Relaxed structures from a DFT study of O at the Σ3 (111)[1-10] symmetric tilt grain boundary in bcc W

They can include metastable forms and reference structures, such as a clean host or a free molecule. Learned potentials proposed many of the starting structures, and made any amorphous part.

A bicrystal and its third vector (OW120), relaxed in r2SCAN:
121
Lattice="8.9633 0 0 4.4816 7.7624 0 0.0001 0 28.1997" pbc="T T T"
W 2.241 3.877 0
W 6.722 3.876 0
W 4.48 7.761 0
W 8.965 7.761 0
W 4.483 2.584 1.244
W 8.963 2.584 1.244
W 6.723 6.465 1.245
W 11.204 6.466 1.244
W 2.241 1.29 2.003
W 6.723 1.291 2.008
W 4.482 5.172 2.003
W 8.964 5.172 2.002
W 2.241 3.878 2.903
W 6.723 3.878 2.902
W 4.482 7.759 2.902
W 8.964 7.759 2.902
W 4.481 2.584 3.865
W 8.964 2.584 3.865
W 6.723 6.465 3.863
W 11.204 6.466 3.865
W 2.241 1.29 4.748
W 6.723 1.291 4.75
W 4.483 5.172 4.749
W 8.963 5.172 4.749
W 2.241 3.879 5.663
W 6.723 3.879 5.663
W 4.481 7.759 5.663
W 8.964 7.759 5.663
W 4.48 2.584 6.592
W 8.965 2.584 6.592
W 6.723 6.465 6.595
W 11.204 6.465 6.592
W 2.241 1.293 7.496
W 6.723 1.289 7.499
W 4.481 5.17 7.5
W 8.964 5.17 7.5
W 2.241 3.878 8.427
W 6.723 3.874 8.426
W 4.481 7.758 8.427
W 8.964 7.758 8.427
W 4.483 2.58 9.341
W 8.962 2.58 9.341
W 6.723 6.465 9.338
W 11.204 6.467 9.341
W 2.241 1.277 10.225
W 6.723 1.289 10.229
W 4.494 5.174 10.228
W 8.951 5.174 10.228
W 6.723 3.877 11.185
W 11.204 3.884 11.17
W 4.484 7.757 11.191
W 8.961 7.757 11.191
W 4.477 2.581 12.089
W 8.969 2.581 12.089
W 6.722 6.433 12.129
W 11.204 6.459 12.08
W 2.241 1.377 12.825
W 6.723 1.271 12.86
W 4.463 5.137 12.852
W 8.982 5.138 12.852
W 6.723 3.888 14.1
W 11.204 3.893 14.1
O 6.722 7.413 14.1
W 8.999 7.725 14.1
W 13.41 7.725 14.1
W 6.723 1.271 15.34
W 4.463 5.137 15.347
W 8.982 5.138 15.347
W 2.241 1.377 15.374
W 4.477 2.581 16.111
W 8.969 2.581 16.111
W 6.722 6.433 16.07
W 11.204 6.459 16.12
W 6.722 3.877 17.014
W 11.204 3.884 17.03
W 4.484 7.757 17.008
W 8.961 7.757 17.008
W 2.241 1.277 17.974
W 6.723 1.289 17.971
W 4.494 5.174 17.971
W 8.951 5.174 17.971
W 4.483 2.58 18.858
W 8.962 2.58 18.858
W 6.722 6.465 18.862
W 11.204 6.466 18.858
W 2.241 3.878 19.772
W 6.723 3.874 19.773
W 4.481 7.758 19.772
W 8.964 7.758 19.772
W 2.241 1.293 20.704
W 6.722 1.289 20.7
W 4.481 5.17 20.699
W 8.964 5.17 20.699
W 4.48 2.584 21.608
W 8.965 2.584 21.608
W 6.723 6.465 21.604
W 11.204 6.465 21.608
W 2.241 3.879 22.537
W 6.722 3.879 22.536
W 4.481 7.759 22.537
W 8.964 7.759 22.537
W 6.722 1.291 23.45
W 2.241 1.29 23.451
W 4.483 5.171 23.45
W 8.962 5.171 23.451
W 4.481 2.584 24.335
W 8.964 2.584 24.335
W 6.723 6.465 24.336
W 11.204 6.465 24.335
W 2.241 3.878 25.297
W 6.722 3.878 25.297
W 4.481 7.759 25.298
W 8.964 7.759 25.298
W 2.241 1.29 26.197
W 6.723 1.291 26.192
W 4.481 5.172 26.197
W 8.964 5.172 26.197
W 4.483 2.584 26.955
W 8.962 2.584 26.955
W 6.723 6.465 26.955
W 11.204 6.466 26.955

A bicrystal and its third vector (OW60), relaxed in r2SCAN:
61
Lattice="4.4816 0 -0.0003 0 7.7624 0 -0.0018 0.0002 28.2311" pbc="T T T"
W 0.001 0.006 0
W 2.242 3.884 0.001
W 4.481 2.591 1.245
W 2.24 6.474 1.245
W 2.24 1.298 2.008
W 4.481 5.18 2.003
W 4.481 0.005 2.902
W 2.24 3.886 2.903
W 4.481 2.593 3.866
W 2.24 6.473 3.865
W 2.24 1.298 4.748
W 4.481 5.179 4.748
W -0.001 0.003 5.665
W 2.24 3.887 5.664
W -0.001 2.592 6.589
W 2.24 6.472 6.595
W 2.24 1.299 7.5
W 0 5.176 7.504
W -0.001 0.003 8.428
W 2.24 3.881 8.426
W 0 2.583 9.343
W 2.24 6.473 9.343
W 2.241 1.282 10.231
W -0.001 5.185 10.229
W 2.24 3.89 11.171
W -0.001 7.759 11.202
W 0.003 2.589 12.084
W 2.238 6.425 12.117
W 2.249 1.37 12.839
W 4.477 5.117 12.863
W 2.236 3.899 14.116
O 2.161 7.418 14.116
W 0.032 7.702 14.116
W 2.249 1.37 15.393
W 4.477 5.117 15.369
W 0.003 2.588 16.148
W 2.238 6.425 16.116
W 0 7.759 17.03
W 2.241 3.89 17.061
W 2.241 1.282 18.001
W -0.001 5.185 18.003
W 0 2.583 18.889
W 2.24 6.473 18.89
W -0.001 0.003 19.804
W 2.241 3.881 19.806
W 2.24 1.299 20.732
W 0 5.176 20.728
W 0 2.592 21.643
W 2.24 6.471 21.638
W 0 0.003 22.567
W 2.24 3.887 22.568
W 2.24 1.297 23.484
W -0.001 5.179 23.484
W -0.001 2.592 24.366
W 2.24 6.473 24.367
W -0.001 0.004 25.33
W 2.24 3.886 25.329
W 2.24 1.298 26.224
W -0.001 5.18 26.229
W -0.001 2.591 26.987
W 2.24 6.474 26.987

A bicrystal and its third vector (OW30), relaxed in r2SCAN:
31
Lattice="4.4816 0 0.0001 2.2408 3.8812 0 0.0004 -0.0003 28.2898" pbc="T T T"
W 4.48 0.004 0.001
W 4.48 2.59 1.245
W 2.239 1.297 2.001
W 4.48 0.004 2.905
W 4.48 2.592 3.864
W 2.24 1.298 4.749
W 4.48 0.005 5.665
W 4.48 2.59 6.591
W 2.239 1.297 7.501
W 4.48 0.001 8.424
W 4.48 2.587 9.344
W 2.239 1.291 10.233
W 4.48 0.01 11.189
W 4.48 2.553 12.1
W 2.237 1.325 12.849
O 4.556 3.531 14.146
W 6.691 3.839 14.146
W 2.237 1.325 15.443
W 4.479 2.553 16.191
W 4.48 0.01 17.103
W 2.238 1.292 18.059
W 4.48 2.588 18.948
W 4.48 0.001 19.868
W 2.239 1.298 20.791
W 4.48 2.591 21.7
W 4.48 0.005 22.627
W 2.239 1.298 23.543
W 4.48 2.593 24.428
W 4.48 0.005 25.387
W 2.239 1.298 26.291
W 4.48 2.59 27.046
